Relaxed structures: F-43m ZnSe(110) on P6322 SrTa4O11(11-20)

6 cells of ZnSe(110) on 1 of SrTa4O11(11-20), with [001] along [1-100]; the film is strained by +3.1% and −4.2% in the plane and +1.2% along its normal. The learned potential PET-MAD placed the film on the substrate, for up to three pairs of terminations. DFT then relaxed up to 6 Å on each side of the interface, with the rest of the substrate held and the rest of the film rigid, and the same atoms of each slab alone.

The interface (132 O, 60 Se, 12 Sr, 48 Ta and 60 Zn atoms), relaxed in r2SCAN+rVV10:
312
Lattice="10.8139 0 0 0 12.3488 0 0 0 51.84" pbc="T T F"
O 3.034 1.446 6.542
O 7.764 10.899 6.553
O 5.403 0.011 6.729
O 7.878 1.893 7.19
O 2.921 10.464 7.183
Ta 7.198 0.058 7.34
Ta 3.606 12.294 7.338
O 10.513 1.784 7.446
O 0.29 10.561 7.446
O 4.677 6.081 7.874
O 6.131 6.282 7.874
Ta 10.812 12.347 7.999
Sr 1.909 3.191 8.081
Sr 8.897 9.162 8.084
O 1.829 5.723 8.305
O 8.98 6.63 8.306
O 1.825 0.331 8.423
Ta 8.982 2.963 8.412
Ta 1.829 9.385 8.411
O 8.982 12.02 8.426
O 10.422 4.271 8.559
O 0.389 8.081 8.561
O 7.725 4.205 9.06
O 3.087 8.144 9.057
O 4.077 0.044 9.201
Ta 0 6.174 9.177
O 6.719 12.306 9.194
Ta 3.485 6.133 9.416
Ta 7.327 6.217 9.412
O 8.927 1.939 9.934
O 3.441 4.222 9.862
O 7.37 8.127 9.863
O 1.886 10.41 9.931
O 0 0.001 9.971
O 5.405 6.172 10.173
Ta 2.024 0.119 10.444
Ta 8.79 12.232 10.447
O 2.285 1.959 10.457
O 8.523 10.393 10.458
Ta 5.405 0 10.713
O 9.541 6.093 10.673
O 1.274 6.252 10.672
O 5.061 1.904 10.88
O 5.751 10.444 10.882
O 7.265 5.723 11.424
O 3.548 6.63 11.424
O 7.214 0.491 11.47
Sr 7.221 3.14 11.506
Ta 3.632 3.153 11.502
Sr 3.59 9.212 11.506
Ta 7.178 9.194 11.503
O 3.598 11.859 11.472
O 1.329 0.021 12.213
O 5.079 4.232 12.15
O 5.731 8.118 12.152
O 9.483 12.33 12.215
O 2.337 4.266 12.425
Ta 5.407 6.174 12.352
O 8.477 8.082 12.425
Ta 1.935 6.174 12.582
Ta 8.879 6.174 12.582
O 5.407 0 13.047
O 3.406 1.908 13.043
O 8.813 4.266 13.009
O 0 6.174 13.004
O 2 8.082 13.009
O 7.407 10.441 13.043
Ta 3.472 0 13.469
Ta 7.342 0 13.469
O 7.744 1.908 13.626
O 3.07 10.441 13.626
Ta 0 0 13.699
O 4.074 6.174 13.817
O 6.74 6.174 13.817
O 10.477 1.908 13.969
O 0.337 10.441 13.969
O 1.802 0.427 14.587
Sr 1.802 3.087 14.587
Ta 9.012 3.087 14.587
O 1.802 5.747 14.587
O 9.012 6.602 14.587
Ta 1.802 9.262 14.587
Sr 9.012 9.262 14.587
O 9.012 11.921 14.587
O 10.477 4.266 15.204
O 0.337 8.082 15.204
O 4.074 0 15.356
O 6.74 0 15.356
O 7.744 4.266 15.547
Ta 0 6.174 15.474
O 3.07 8.082 15.547
Ta 3.472 6.174 15.704
Ta 7.342 6.174 15.704
O 3.406 4.266 16.13
O 5.407 6.174 16.126
O 7.407 8.082 16.13
O 0 0 16.169
O 8.813 1.908 16.164
O 2 10.441 16.164
Ta 1.935 0 16.591
Ta 8.879 0 16.591
O 2.337 1.908 16.748
O 8.477 10.441 16.748
Ta 5.407 0 16.821
O 1.333 6.174 16.939
O 9.481 6.174 16.939
O 5.07 1.908 17.091
O 5.744 10.441 17.091
O 7.209 0.427 17.708
Ta 3.605 3.087 17.708
Sr 7.209 3.087 17.708
O 7.209 5.747 17.708
O 3.605 6.602 17.708
Sr 3.605 9.262 17.708
Ta 7.209 9.262 17.708
O 3.605 11.921 17.708
O 5.07 4.266 18.326
O 5.744 8.082 18.326
O 1.333 0 18.478
O 9.481 0 18.478
Ta 5.407 6.174 18.595
O 2.337 4.266 18.669
O 8.477 8.082 18.669
Ta 1.935 6.174 18.826
Ta 8.879 6.174 18.826
O 0 6.174 19.247
O 5.407 0 19.291
O 3.406 1.908 19.286
O 8.813 4.266 19.252
O 2 8.082 19.252
O 7.407 10.441 19.286
Ta 3.472 0 19.713
Ta 7.342 0 19.713
O 7.704 1.933 19.868
O 3.107 10.408 19.907
Ta 0.035 0.001 20.035
O 6.695 6.145 20.077
O 4.042 6.163 20.061
O 10.462 1.933 20.227
O 0.353 10.421 20.179
Ta 8.996 3.027 20.842
O 1.786 5.684 20.796
O 8.962 6.629 20.791
Sr 9.028 9.349 20.816
O 9.033 11.912 20.839
O 1.824 0.416 20.881
Sr 1.805 2.986 20.881
Ta 1.804 9.333 20.862
O 4.239 0.135 21.434
O 0.331 8.076 21.383
O 10.437 4.277 21.459
Ta 10.767 6.186 21.576
O 6.787 12.207 21.573
O 3.095 8.083 21.831
O 7.698 4.259 21.879
Ta 7.357 6.09 21.917
Ta 3.395 6.219 21.897
O 7.295 8.141 22.229
O 8.717 1.93 22.397
O 5.355 6.137 22.373
O 10.776 12.339 22.423
O 3.326 4.237 22.494
O 1.884 10.391 22.494
Ta 8.72 0.022 22.969
O 1.358 6.222 23.016
Ta 5.346 12.285 22.986
O 9.406 6.298 23.075
O 8.48 10.379 23.205
O 2.249 1.863 23.345
O 4.978 1.911 23.341
Ta 1.736 12.272 23.26
O 5.768 10.359 23.404
Ta 7.171 9.107 23.784
O 3.674 11.845 23.823
O 7.162 6.032 23.93
O 3.546 6.552 23.948
O 6.971 0.387 23.968
Ta 3.626 3.07 23.956
Sr 3.509 9.332 24.082
Sr 7.207 2.822 24.195
O 5.156 4.268 24.542
Ta 5.33 6.182 24.546
O 9.398 0.342 24.598
O 5.662 8.084 24.646
Ta 1.719 6.01 24.872
Ta 8.939 6.171 25.018
O 1.422 12.083 25.028
O 10.761 5.553 25.127
O 8.282 8.104 25.119
O 2.494 4.276 25.226
O 8.187 4.585 25.571
O 1.9 7.623 25.726
Zn 9.503 0.189 26.497
Se 4.204 1.906 26.587
Zn 2.628 12.243 26.631
Se 10.255 2.413 26.845
Se 10.183 10.303 26.794
Se 4.196 10.339 26.873
Se 4.502 6.17 27.033
Zn 3.192 4 27.174
Zn 3.002 8.27 27.248
Zn 8.515 8.721 27.203
Zn 8.716 4.102 27.438
Se 9.462 6.504 27.57
Se 7.152 0.09 28.684
Zn 5.651 1.958 28.83
Se 1.661 0.095 28.937
Zn 5.566 10.597 28.89
Zn 0.329 2.129 29.036
Se 6.948 4.09 29.025
Se 1.701 4.231 29.041
Se 6.909 8.516 28.984
Zn 0.261 10.437 29.013
Zn 5.906 6.301 29.072
Zn 0.435 6.291 29.205
Se 1.64 8.356 29.185
Zn 8.271 0.103 30.869
Se 4.365 2.136 30.939
Zn 2.979 0.117 30.986
Se 9.728 2.121 31.009
Zn 3.079 4.215 31.048
Zn 8.4 4.156 31.016
Se 4.394 6.29 30.994
Zn 8.379 8.38 30.972
Se 9.702 10.427 31.014
Se 4.353 10.455 31.011
Se 9.677 6.264 31.068
Zn 3.103 8.373 31.089
Se 1.634 0.109 33.021
Se 7.041 0.109 33.021
Zn 0.299 2.167 33.021
Zn 5.706 2.167 33.021
Se 1.634 4.225 33.021
Se 7.041 4.225 33.021
Zn 0.299 6.283 33.021
Zn 5.706 6.283 33.021
Se 1.634 8.341 33.021
Se 7.041 8.341 33.021
Zn 0.299 10.399 33.021
Zn 5.706 10.399 33.021
Zn 3.002 0.109 35.041
Zn 8.409 0.109 35.041
Se 4.337 2.167 35.041
Se 9.744 2.167 35.041
Zn 3.002 4.225 35.041
Zn 8.409 4.225 35.041
Se 4.337 6.283 35.041
Se 9.744 6.283 35.041
Zn 3.002 8.341 35.041
Zn 8.409 8.341 35.041
Se 4.337 10.399 35.041
Se 9.744 10.399 35.041
Se 1.634 0.109 37.061
Se 7.041 0.109 37.061
Zn 0.299 2.167 37.061
Zn 5.706 2.167 37.061
Se 1.634 4.225 37.061
Se 7.041 4.225 37.061
Zn 0.299 6.283 37.061
Zn 5.706 6.283 37.061
Se 1.634 8.341 37.061
Se 7.041 8.341 37.061
Zn 0.299 10.399 37.061
Zn 5.706 10.399 37.061
Zn 3.002 0.109 39.081
Zn 8.409 0.109 39.081
Se 4.337 2.167 39.08
Se 9.744 2.167 39.08
Zn 3.002 4.225 39.081
Zn 8.409 4.225 39.081
Se 4.337 6.283 39.08
Se 9.744 6.283 39.08
Zn 3.002 8.341 39.081
Zn 8.409 8.341 39.081
Se 4.337 10.399 39.08
Se 9.744 10.399 39.08
Se 1.65 0.115 41.116
Se 7.057 0.115 41.116
Zn 0.31 2.174 41.076
Zn 5.717 2.174 41.076
Se 1.65 4.231 41.116
Se 7.057 4.231 41.116
Zn 0.31 6.29 41.076
Zn 5.717 6.29 41.076
Se 1.65 8.348 41.116
Se 7.057 8.348 41.116
Zn 0.31 10.406 41.076
Zn 5.717 10.406 41.076
Se 4.332 2.178 43.093
Se 9.739 2.178 43.093
Se 4.332 6.294 43.093
Se 9.739 6.294 43.093
Se 4.332 10.41 43.093
Se 9.739 10.41 43.093
Zn 2.986 0.12 43.193
Zn 8.393 0.12 43.193
Zn 2.986 4.236 43.193
Zn 8.393 4.236 43.193
Zn 2.986 8.352 43.193
Zn 8.393 8.352 43.193
Zn 0.708 2.179 44.688
Zn 6.115 2.179 44.688
Zn 0.708 6.295 44.688
Zn 6.115 6.295 44.688
Zn 0.708 10.411 44.688
Zn 6.115 10.411 44.688
Se 1.77 0.12 45.296
Se 7.177 0.12 45.296
Se 1.77 4.237 45.296
Se 7.177 4.237 45.296
Se 1.77 8.353 45.296
Se 7.177 8.353 45.296

The strained slab of F-43m ZnSe(110) alone (60 Se and 60 Zn atoms), relaxed in r2SCAN+rVV10:
120
Lattice="10.8139 0 0 0 12.3488 0 0 0 32" pbc="T T F"
Se 4.476 2.161 6.755
Se 9.883 2.161 6.755
Se 4.476 6.277 6.755
Se 9.883 6.277 6.755
Se 4.476 10.393 6.755
Se 9.883 10.393 6.755
Zn 3.414 0.103 7.363
Zn 8.821 0.103 7.363
Zn 3.414 4.219 7.363
Zn 8.821 4.219 7.363
Zn 3.414 8.335 7.363
Zn 8.821 8.335 7.363
Zn 0.286 2.16 8.857
Zn 5.693 2.16 8.857
Zn 0.286 6.276 8.857
Zn 5.693 6.276 8.857
Zn 0.286 10.392 8.857
Zn 5.693 10.392 8.857
Se 1.631 0.101 8.958
Se 7.038 0.101 8.958
Se 1.631 4.218 8.958
Se 7.038 4.218 8.958
Se 1.631 8.334 8.958
Se 7.038 8.334 8.958
Se 4.357 2.155 10.936
Se 9.764 2.155 10.936
Se 4.357 6.271 10.936
Se 9.764 6.271 10.936
Se 4.357 10.388 10.936
Se 9.764 10.388 10.936
Zn 3.017 0.098 10.974
Zn 8.424 0.098 10.974
Zn 3.017 4.214 10.974
Zn 8.424 4.214 10.974
Zn 3.017 8.33 10.974
Zn 8.424 8.33 10.974
Se 1.636 0.091 12.97
Se 7.043 0.091 12.97
Zn 0.301 2.149 12.97
Zn 5.708 2.149 12.97
Se 1.636 4.207 12.97
Se 7.043 4.207 12.97
Zn 0.301 6.265 12.97
Zn 5.708 6.265 12.97
Se 1.636 8.323 12.97
Se 7.043 8.323 12.97
Zn 0.301 10.381 12.97
Zn 5.708 10.381 12.97
Zn 3.005 0.091 14.99
Zn 8.412 0.091 14.99
Se 4.34 2.149 14.99
Se 9.747 2.149 14.99
Zn 3.005 4.207 14.99
Zn 8.412 4.207 14.99
Se 4.34 6.265 14.99
Se 9.747 6.265 14.99
Zn 3.005 8.323 14.99
Zn 8.412 8.323 14.99
Se 4.34 10.381 14.99
Se 9.747 10.381 14.99
Se 1.636 0.091 17.01
Se 7.043 0.091 17.01
Zn 0.301 2.149 17.01
Zn 5.708 2.149 17.01
Se 1.636 4.207 17.01
Se 7.043 4.207 17.01
Zn 0.301 6.265 17.01
Zn 5.708 6.265 17.01
Se 1.636 8.323 17.01
Se 7.043 8.323 17.01
Zn 0.301 10.381 17.01
Zn 5.708 10.381 17.01
Zn 3.005 0.091 19.03
Zn 8.412 0.091 19.03
Se 4.34 2.149 19.03
Se 9.747 2.149 19.03
Zn 3.005 4.207 19.03
Zn 8.412 4.207 19.03
Se 4.34 6.265 19.03
Se 9.747 6.265 19.03
Zn 3.005 8.323 19.03
Zn 8.412 8.323 19.03
Se 4.34 10.381 19.03
Se 9.747 10.381 19.03
Zn 0.313 2.156 21.025
Zn 5.72 2.156 21.025
Zn 0.313 6.272 21.025
Zn 5.72 6.272 21.025
Zn 0.313 10.389 21.025
Zn 5.72 10.389 21.025
Se 1.652 0.097 21.065
Se 7.059 0.097 21.065
Se 1.652 4.213 21.065
Se 7.059 4.213 21.065
Se 1.652 8.33 21.065
Se 7.059 8.33 21.065
Se 4.335 2.159 23.042
Se 9.742 2.159 23.042
Se 4.335 6.276 23.042
Se 9.742 6.276 23.042
Se 4.335 10.392 23.042
Se 9.742 10.392 23.042
Zn 2.989 0.102 23.142
Zn 8.396 0.102 23.142
Zn 2.989 4.218 23.142
Zn 8.396 4.218 23.142
Zn 2.989 8.334 23.142
Zn 8.396 8.334 23.142
Zn 0.71 2.16 24.637
Zn 6.117 2.16 24.637
Zn 0.71 6.277 24.637
Zn 6.117 6.277 24.637
Zn 0.71 10.393 24.637
Zn 6.117 10.393 24.637
Se 1.773 0.102 25.245
Se 7.18 0.102 25.245
Se 1.773 4.218 25.245
Se 7.18 4.218 25.245
Se 1.773 8.335 25.245
Se 7.18 8.335 25.245

The interface (132 O, 60 Se, 12 Sr, 48 Ta and 60 Zn atoms), relaxed in r2SCAN+rVV10:
312
Lattice="10.8139 0 0 0 12.3488 0 0 0 53.76" pbc="T T F"
O 4.675 1.762 7.442
O 6.144 10.582 7.446
O 9.203 5.034 7.534
O 1.619 7.325 7.543
Ta 5.412 12.345 8.037
Sr 7.54 3.186 8.305
Sr 3.285 9.164 8.309
O 7.127 0.701 8.385
O 3.688 11.659 8.392
O 6.951 5.777 8.469
O 3.871 6.57 8.471
Ta 3.802 3.058 8.657
O 2.389 4.266 8.681
O 8.439 8.072 8.673
Ta 7.027 9.282 8.651
Ta 8.95 5.947 9.021
Ta 1.874 6.402 9.023
O 5.241 4.075 9.111
O 5.587 8.27 9.112
O 1.48 0.015 9.364
O 0.005 6.172 9.408
O 9.338 12.337 9.361
Ta 5.412 6.174 9.505
O 8.775 4.299 10.028
O 2.05 8.046 10.032
O 7.387 10.382 10.048
O 5.415 12.34 9.967
O 3.448 1.963 10.062
Ta 7.542 0.162 10.43
Ta 3.274 12.19 10.43
Ta 0 -0.001 10.548
O 7.692 2.007 10.584
O 3.119 10.344 10.585
O 10.456 1.922 10.941
O 4.18 5.745 10.928
O 6.643 6.599 10.929
O 0.36 10.425 10.937
O 1.707 5.763 11.477
O 9.11 6.584 11.479
O 1.817 0.473 11.617
Sr 1.766 3.132 11.62
Ta 9.046 3.136 11.624
Ta 1.772 9.21 11.624
Sr 9.052 9.22 11.627
O 8.998 11.875 11.617
O 0.333 8.112 12.249
O 6.751 0.057 12.292
O 10.484 4.237 12.251
O 4.068 12.293 12.292
O 7.707 4.276 12.509
Ta 0.006 6.173 12.451
O 3.108 8.071 12.51
Ta 3.456 6.135 12.655
Ta 7.375 6.213 12.656
O 3.406 4.266 13.117
O 5.407 6.174 13.113
O 7.407 8.082 13.117
O 0 0 13.156
O 8.813 1.908 13.151
O 2 10.441 13.151
Ta 1.935 0 13.578
Ta 8.879 0 13.578
O 2.337 1.908 13.735
O 8.477 10.441 13.735
Ta 5.407 0 13.808
O 1.333 6.174 13.925
O 9.481 6.174 13.925
O 5.07 1.908 14.078
O 5.744 10.441 14.078
O 7.209 0.427 14.695
Ta 3.605 3.087 14.695
Sr 7.209 3.087 14.695
O 7.209 5.747 14.695
O 3.605 6.602 14.695
Sr 3.605 9.262 14.695
Ta 7.209 9.262 14.695
O 3.605 11.921 14.695
O 5.07 4.266 15.312
O 5.744 8.082 15.312
O 1.333 0 15.465
O 9.481 0 15.465
Ta 5.407 6.174 15.582
O 2.337 4.266 15.656
O 8.477 8.082 15.656
Ta 1.935 6.174 15.812
Ta 8.879 6.174 15.812
O 8.813 4.266 16.239
O 0 6.174 16.234
O 2 8.082 16.239
O 5.407 0 16.278
O 3.406 1.908 16.273
O 7.407 10.441 16.273
Ta 3.472 0 16.7
Ta 7.342 0 16.7
Ta 0 0 16.93
O 7.744 1.908 16.856
O 3.07 10.441 16.856
O 4.074 6.174 17.047
O 6.74 6.174 17.047
O 10.477 1.908 17.199
O 0.337 10.441 17.199
O 1.802 0.427 17.817
Sr 1.802 3.087 17.817
Ta 9.012 3.087 17.817
O 1.802 5.747 17.817
O 9.012 6.602 17.817
Ta 1.802 9.262 17.817
Sr 9.012 9.262 17.817
O 9.012 11.921 17.817
O 10.477 4.266 18.434
O 0.337 8.082 18.434
O 4.074 0 18.587
O 6.74 0 18.587
Ta 0 6.174 18.704
O 7.744 4.266 18.777
O 3.07 8.082 18.777
Ta 3.472 6.174 18.934
Ta 7.342 6.174 18.934
O 0 0 19.399
O 8.813 1.908 19.395
O 3.406 4.266 19.361
O 5.407 6.174 19.356
O 7.407 8.082 19.361
O 2 10.441 19.395
Ta 1.935 0 19.821
Ta 8.879 0 19.821
O 2.337 1.908 19.978
O 8.477 10.441 19.978
Ta 5.407 0 20.051
O 1.333 6.174 20.169
O 9.481 6.174 20.169
O 5.07 1.908 20.321
O 5.744 10.441 20.321
O 7.201 5.667 20.869
O 3.599 6.651 20.906
O 7.18 0.381 21.007
Sr 7.228 3.026 20.977
Ta 3.584 3.072 20.985
Sr 3.581 9.296 20.977
Ta 7.207 9.282 20.95
O 3.636 11.936 20.959
O 5.081 4.263 21.508
O 5.738 8.077 21.505
O 9.612 0.113 21.597
Ta 5.415 6.159 21.702
O 1.44 0 21.766
O 2.344 4.29 21.935
O 8.482 8.1 21.916
Ta 8.729 6.149 22.026
Ta 2.019 6.17 22.03
O 3.511 1.962 22.546
O 10.778 6.177 22.538
O 8.79 4.308 22.587
O 2.003 8.031 22.585
O 7.296 10.419 22.568
O 5.296 0.003 22.793
Ta 3.331 0.086 23.016
Ta 10.801 0.101 23.112
O 6.794 6.176 23.112
O 2.999 10.446 23.113
Ta 7.135 12.323 23.091
O 7.682 1.868 23.189
O 4.032 6.118 23.165
O 10.36 2.004 23.406
O 0.331 10.465 23.399
O 9.001 11.806 23.865
O 1.711 0.85 24.006
O 8.889 6.67 24.076
Sr 8.987 9.295 24.122
Ta 1.777 9.386 24.138
Ta 8.938 2.987 24.193
O 1.816 5.787 24.155
Ta 10.78 6.23 24.469
O 0.285 8.081 24.724
O 10.297 4.409 24.87
O 3.646 12.241 24.901
O 7.419 4.042 24.956
O 7.021 12.327 25.017
Ta 7.293 5.85 25.115
Ta 3.685 6.497 25.051
O 3.074 8.215 25.126
O 10.764 0.043 25.22
Sr 1.835 3.387 25.269
O 5.531 6.442 25.418
O 1.863 10.437 25.744
Ta 1.898 0.02 25.811
O 8.906 1.914 25.816
Ta 8.809 12.26 25.764
O 3.074 5.364 26.351
O 8.737 10.517 26.365
O 8.263 6.3 26.568
O 2.468 1.524 26.733
Se 5.42 3.791 27.817
Se 0.124 7.993 27.843
Se 5.386 12.127 27.835
Se 0.093 4.086 27.903
Se 5.292 8.002 27.923
Se 0.009 12.217 28.038
Zn 4.021 1.797 28.091
Zn 9.447 6.107 28.147
Zn 9.56 9.932 28.1
Zn 4.12 5.79 28.178
Zn 9.726 2.086 28.261
Zn 4.32 10.087 28.445
Zn 6.62 3.896 29.895
Zn 6.615 8.017 29.941
Zn 6.631 12.148 29.898
Se 8.032 1.859 29.951
Zn 1.27 3.977 30.031
Se 7.968 5.967 30.034
Zn 1.246 8.02 29.973
Se 8.013 10.08 29.96
Se 2.615 1.92 30.084
Se 2.625 5.995 30.061
Se 2.543 10.137 30.054
Zn 1.315 12.243 30.18
Zn 9.354 1.902 32.023
Se 5.347 3.943 32.01
Se 10.697 3.946 32.036
Zn 9.361 6.004 32.028
Se 10.715 8.049 32.02
Se 5.318 8.078 32.031
Zn 3.983 10.134 32.048
Zn 9.345 10.08 32.008
Se 5.345 12.181 32.003
Zn 4.016 1.898 32.067
Zn 4.011 6.004 32.058
Se 10.654 12.168 32.076
Se 2.601 1.886 34.051
Se 8.008 1.886 34.051
Zn 1.266 3.944 34.052
Zn 6.673 3.944 34.052
Se 2.601 6.002 34.051
Se 8.008 6.002 34.051
Zn 1.266 8.06 34.052
Zn 6.673 8.06 34.052
Se 2.601 10.118 34.051
Se 8.008 10.118 34.051
Zn 1.266 12.177 34.052
Zn 6.673 12.177 34.052
Zn 3.97 1.886 36.072
Zn 9.377 1.886 36.072
Se 5.305 3.944 36.071
Se 10.712 3.944 36.071
Zn 3.97 6.002 36.072
Zn 9.377 6.002 36.072
Se 5.305 8.06 36.071
Se 10.712 8.06 36.071
Zn 3.97 10.118 36.072
Zn 9.377 10.118 36.072
Se 5.305 12.177 36.071
Se 10.712 12.177 36.071
Se 2.601 1.886 38.091
Se 8.008 1.886 38.091
Zn 1.266 3.944 38.092
Zn 6.673 3.944 38.092
Se 2.601 6.002 38.091
Se 8.008 6.002 38.091
Zn 1.266 8.06 38.092
Zn 6.673 8.06 38.092
Se 2.601 10.118 38.091
Se 8.008 10.118 38.091
Zn 1.266 12.177 38.092
Zn 6.673 12.177 38.092
Zn 3.97 1.886 40.111
Zn 9.377 1.886 40.111
Se 5.305 3.944 40.111
Se 10.712 3.944 40.111
Zn 3.97 6.002 40.111
Zn 9.377 6.002 40.111
Se 5.305 8.06 40.111
Se 10.712 8.06 40.111
Zn 3.97 10.118 40.111
Zn 9.377 10.118 40.111
Se 5.305 12.177 40.111
Se 10.712 12.177 40.111
Se 2.618 1.892 42.146
Se 8.024 1.892 42.146
Zn 1.278 3.951 42.106
Zn 6.685 3.951 42.106
Se 2.618 6.008 42.146
Se 8.024 6.008 42.146
Zn 1.278 8.067 42.106
Zn 6.685 8.067 42.106
Se 2.618 10.125 42.146
Se 8.024 10.125 42.146
Zn 1.278 12.184 42.106
Zn 6.685 12.184 42.106
Se 5.3 3.955 44.123
Se 10.707 3.955 44.123
Se 5.3 8.071 44.123
Se 10.707 8.071 44.123
Se 5.3 12.187 44.123
Se 10.707 12.187 44.123
Zn 3.954 1.897 44.224
Zn 9.361 1.897 44.224
Zn 3.954 6.013 44.224
Zn 9.361 6.013 44.224
Zn 3.954 10.129 44.224
Zn 9.361 10.129 44.224
Zn 1.675 3.956 45.719
Zn 7.082 3.956 45.719
Zn 1.675 8.072 45.719
Zn 7.082 8.072 45.719
Zn 1.675 12.188 45.719
Zn 7.082 12.188 45.719
Se 2.738 1.897 46.327
Se 8.145 1.897 46.327
Se 2.738 6.014 46.327
Se 8.145 6.014 46.327
Se 2.738 10.13 46.327
Se 8.145 10.13 46.327
